Relaxed surfaces of Dy (P63/mmc)

Miller indices refer to the conventional cell with roughly a = 3.6 Å, c = 5.7 Å. A slab's termination, or an adsorbate's site, needn't be the most stable one. Unless it was free, the lattice is the bulk crystal's, which may come from another functional.

A (0001) slab (Dy6, net moment 2.9 μB), relaxed in r2SCAN:
6
Lattice="3.6008 0 0 -1.8004 3.1184 0 0 0 29.7173" pbc="T T F"
Dy 0 2.079 7.75
Dy 1.8 1.039 10.554
Dy 0 2.079 13.441
Dy 1.8 1.039 16.276
Dy 0 2.079 19.163
Dy 1.8 1.039 21.967

A (10-11) slab (Dy12, net moment 6.2 μB), relaxed in r2SCAN:
12
Lattice="3.6008 0 0 1.8004 6.5419 0 0 0 29.5034" pbc="T T F"
Dy 3.601 2.842 7.779
Dy 1.8 5.763 8.21
Dy 1.8 1.31 10.384
Dy 3.601 4.325 10.873
Dy 1.8 6.367 13.153
Dy 1.8 2.837 13.629
Dy 3.601 4.898 15.875
Dy 3.601 1.367 16.35
Dy 1.8 3.41 18.63
Dy 3.601 6.424 19.119
Dy 3.601 1.972 21.293
Dy 1.8 4.892 21.724

A (10-10) slab (Dy10, net moment 4.3 μB), relaxed in r2SCAN:
10
Lattice="3.6008 0 0 0 5.7509 0 0 0 28.8529" pbc="T T F"
Dy 1.8 4.313 7.752
Dy 0 1.438 8.825
Dy 0 4.313 10.747
Dy 1.8 1.438 11.832
Dy 1.8 4.313 13.917
Dy 0 1.438 14.936
Dy 0 4.313 17.021
Dy 1.8 1.438 18.105
Dy 1.8 4.313 20.028
Dy 0 1.438 21.1

A (20-21) slab (Dy14, net moment 0.3 μB), relaxed in r2SCAN:
14
Lattice="3.6008 0 0 1.8004 11.917 0 0 0 24.6199" pbc="T T F"
Dy 1.8 1.196 7.843
Dy 1.8 10.173 8.015
Dy 1.8 6.602 9.09
Dy 3.601 3.547 9.641
Dy 3.601 0.258 10.735
Dy 3.601 9.096 10.79
Dy 3.601 5.884 12.099
Dy 1.8 2.769 12.521
Dy 3.601 11.475 13.83
Dy 1.8 8.395 13.885
Dy 1.8 5.106 14.979
Dy 3.601 2.051 15.53
Dy 1.8 10.397 16.604
Dy 3.601 7.457 16.777

A (10-12) slab (Dy14, net moment 5.3 μB), relaxed in r2SCAN:
14
Lattice="3.6008 0 0 0 8.4835 0 0 0 28.7281" pbc="T T F"
Dy 1.8 0.155 7.882
Dy 1.8 3.79 8.421
Dy 0 6.457 9.891
Dy 0 1.441 10.446
Dy 1.8 4.105 11.877
Dy 1.8 7.593 12.627
Dy 0 1.832 14.042
Dy 0 5.279 14.686
Dy 1.8 8.001 16.101
Dy 1.8 3.006 16.851
Dy 0 5.67 18.282
Dy 0 0.654 18.837
Dy 1.8 3.321 20.307
Dy 1.8 6.956 20.846
